Relaxed point defects in Cu4Al20TeS31 (P1)

Each is one defect in a periodic cell, named by the atoms that it adds and removes. Nearby atoms may have rearranged, and its site needn't be the most stable one. Unless it was free, the lattice is the bulk crystal's, which may come from another functional.

Al in place of one Te atom (Al21Cu4S31, charge -2, atomic moments summing to 0.4 μB), loosely relaxed in r2SCAN+rVV10:
56
Lattice="0.0131 -0.0136 -10.3808 -0.0221 -10.4976 -0.0139 -10.5182 -0.0221 0.0133" pbc="T T T"
Cu -5.328 -10.48 -10.285
Al -2.685 -7.806 -10.305
Al -7.818 -2.686 -10.29
S -9.248 -9.172 -9.071
S -9.174 -3.989 -9.088
S -1.316 -1.316 -9.107
S -3.894 -9.192 -9.033
S -6.635 -6.596 -9.037
S -1.394 -6.513 -9.021
S -3.905 -3.95 -9.039
S -6.637 -1.329 -8.963
Al -5.317 -7.969 -7.871
Al -10.454 -2.689 -7.857
Al -5.234 -2.63 -7.857
Al -0.071 -7.797 -7.791
S -9.209 -6.552 -6.562
S -1.339 -3.978 -6.644
S -9.151 -1.31 -6.595
S -6.567 -9.259 -6.538
S -1.288 -9.212 -6.457
S -3.995 -6.606 -6.503
S -6.566 -3.981 -6.509
S -3.926 -1.366 -6.466
Al -0.009 -5.268 -5.33
Al -5.268 -10.49 -5.241
Cu -7.872 -7.893 -5.228
Al -2.645 -7.924 -5.198
Al -7.902 -2.615 -5.243
Al -5.333 -5.347 -5.133
Al -2.475 -2.588 -5.033
Al 0.001 -0.195 -4.92
S -3.915 -9.261 -3.862
S -9.259 -9.135 -3.903
S -1.355 -6.498 -3.921
S -9.169 -4.019 -3.931
S -4.034 -3.996 -3.913
S -6.621 -1.292 -3.877
S -6.551 -6.618 -3.83
Al -0.858 -1.887 -3.332
Al -7.961 -10.346 -2.608
Al -7.816 -5.326 -2.515
Al -2.715 -5.226 -2.532
Al -2.521 -0.259 -2.536
S -9.232 -6.592 -1.355
S -6.606 -3.86 -1.351
S -1.365 -3.874 -1.35
S -6.605 -9.161 -1.312
S -1.395 -9.107 -1.272
S -3.969 -6.605 -1.34
S -4.077 -1.291 -1.254
S -9.162 -1.278 -1.24
Al -7.885 -7.828 -0.056
Al -2.771 -2.611 -0.065
Al -0.07 -10.424 -0.039
Cu -0.037 -5.261 -0.034
Cu -5.306 -5.243 -0.018

Al in place of one Cu atom (Al21Cu3S31Te, charge +2), loosely relaxed in r2SCAN+rVV10:
56
Lattice="0.0131 -0.0136 -10.3808 -0.0221 -10.4976 -0.0139 -10.5182 -0.0221 0.0133" pbc="T T T"
Al -0.009 -10.475 -10.381
Cu -10.493 -5.324 -10.367
Al -2.651 -2.735 -10.374
Al -5.315 -10.511 -10.335
Al -2.668 -7.764 -10.337
S -9.227 -9.186 -9.059
S -3.96 -9.217 -9.066
S -1.318 -1.314 -9.075
S -6.633 -6.573 -9.024
S -1.426 -6.5 -9.017
S -9.13 -4.001 -9.04
S -3.914 -3.984 -9.038
S -6.622 -1.323 -9.038
Al -10.443 -2.696 -7.863
Al -5.236 -2.683 -7.863
Al -5.376 -7.922 -7.803
Al -0.041 -7.747 -7.843
S -6.611 -9.293 -6.562
S -9.181 -6.569 -6.566
S -1.295 -4.012 -6.608
S -9.128 -1.325 -6.559
S -1.315 -9.187 -6.545
S -3.982 -6.589 -6.527
S -6.569 -3.983 -6.526
S -3.94 -1.342 -6.534
Al -5.312 -10.492 -5.256
Al -10.462 -5.349 -5.258
Al -2.694 -2.785 -5.299
Al -10.362 -10.384 -5.235
Cu -7.852 -7.898 -5.224
Al -2.632 -7.867 -5.212
Al -7.877 -2.675 -5.196
Al -5.34 -5.354 -5.14
S -4.008 -9.162 -3.892
S -1.329 -6.549 -3.896
S -9.175 -4.016 -3.899
S -3.995 -3.992 -3.898
S -6.575 -1.323 -3.866
S -9.234 -9.117 -3.827
S -6.539 -6.623 -3.828
Te -1.128 -1.506 -3.712
Al -7.948 -10.446 -2.616
Al -2.735 -10.42 -2.486
Al -7.808 -5.326 -2.516
Al -2.672 -5.278 -2.485
S -3.998 -6.662 -1.372
S -9.223 -6.618 -1.366
S -6.557 -3.876 -1.363
S -6.576 -9.184 -1.298
S -1.348 -9.115 -1.275
S -1.35 -3.936 -1.311
S -9.18 -1.304 -1.259
S -4.026 -1.314 -1.268
Al -7.918 -7.776 0.001
Cu -5.288 -5.287 -0.03
Al -7.883 -2.747 0.002

One interstitial Cu atom (Al40Cu9S62Te2, charge +1), relaxed in r2SCAN+rVV10:
113
Lattice="-0.0352 -10.484 10.3669 -10.5051 -0.0358 -10.3674 -0.009 -10.5113 -10.3946" pbc="T T T"
S -9.148 -11.838 -16.964
Al -10.35 -10.413 -15.622
S -9.17 -14.515 -14.316
S -6.591 -11.817 -14.267
S -9.219 -9.147 -14.23
Al -7.897 -10.403 -12.951
Al -7.789 -5.334 -12.863
Al -2.766 -10.484 -12.789
S -9.231 -17.109 -11.761
S -6.577 -14.383 -11.761
S -4.049 -11.877 -11.686
S -9.189 -11.809 -11.663
S -6.542 -9.178 -11.721
S -9.2 -6.624 -11.737
Al -7.824 -7.843 -10.456
Al -7.814 -13.164 -10.377
Al -10.517 -10.48 -10.373
Cu -10.484 -5.305 -10.368
Cu -5.267 -5.275 -10.393
Cu -5.287 -10.497 -10.317
Al -2.716 -7.808 -10.296
Al -7.815 -2.699 -10.321
S -9.236 -19.68 -9.091
S -6.59 -17.112 -9.109
S -9.221 -14.458 -9.138
S -1.335 -11.813 -9.115
S -9.208 -9.176 -9.073
S -9.131 -3.995 -9.056
S -3.893 -14.465 -9.048
S -6.677 -11.805 -9.024
S -3.873 -9.229 -9.024
S -6.618 -6.594 -9.047
Al -5.259 -13.109 -7.981
Al -10.499 -13.159 -7.869
Al -5.316 -7.979 -7.897
Al -10.445 -2.69 -7.894
Cu -7.92 -15.782 -7.814
S -6.61 -19.767 -6.575
S -1.314 -14.492 -6.62
S -9.157 -11.817 -6.582
S -6.591 -9.257 -6.564
S -9.177 -6.551 -6.572
S -9.245 -17.119 -6.525
S -3.993 -17.083 -6.536
S -6.539 -14.448 -6.512
S -3.978 -11.843 -6.544
S -1.3 -9.176 -6.547
S -3.991 -6.594 -6.53
S -6.549 -3.974 -6.527
Al -2.717 -13.264 -5.312
Al -5.316 -10.474 -5.264
Al -10.46 -5.337 -5.266
Al -2.718 -2.754 -5.289
Cu -7.832 -18.423 -5.185
Al -10.515 -15.805 -5.245
Al -7.899 -13.131 -5.2
Al -10.368 -10.373 -5.241
Cu -7.844 -7.87 -5.214
Al -2.651 -7.872 -5.226
Al -5.335 -5.353 -5.159
Al -7.854 -2.657 -5.218
Al -5.322 -15.872 -5.133
S -3.992 -19.69 -3.916
S -1.342 -17.047 -3.921
S -9.179 -14.509 -3.927
S -4.001 -14.493 -3.912
S -6.597 -11.804 -3.88
S -3.975 -9.189 -3.899
S -9.213 -9.125 -3.859
S -1.328 -6.553 -3.903
S -3.985 -4.006 -3.906
S -6.56 -17.104 -3.834
S -6.53 -6.606 -3.826
Te -1.159 -11.983 -3.734
Al -7.918 -10.395 -2.566
Al -2.679 -15.782 -2.489
Al -7.811 -5.315 -2.525
Al -2.661 -5.27 -2.474
Al -2.783 -10.47 -2.406
S -4.007 -17.149 -1.383
S -6.589 -14.357 -1.373
S -3.974 -6.657 -1.372
S -1.378 -19.614 -1.289
S -1.372 -14.422 -1.336
S -4.072 -11.857 -1.304
S -9.198 -11.8 -1.277
S -6.559 -9.159 -1.34
S -1.357 -9.118 -1.273
S -1.328 -3.936 -1.323
Al -2.75 -13.181 -0.072
Al -7.88 -7.853 -0.108
Al -2.697 -2.68 -0.071
Al -0.043 -20.962 -0.032
Cu -0.058 -15.803 -0.049
Cu -5.231 -5.226 -0.047
Cu -5.31 -10.487 0.069
Al -2.706 -7.781 0.094
S -1.45 -16.978 1.324
S -3.922 -14.46 1.339
S -1.349 -11.798 1.264
S -3.895 -9.202 1.346
S -1.408 -6.474 1.338
S -6.683 -11.797 1.355
Al -5.309 -13.13 2.428
Al -0.097 -18.259 2.467
Al -5.295 -7.98 2.534
Al -0.028 -7.718 2.505
S -1.341 -14.481 3.764
S -3.99 -11.828 3.823
S -1.305 -9.153 3.82
Al -5.318 -10.479 5.123
Al -2.638 -7.869 5.162
Te -1.168 -11.964 6.64
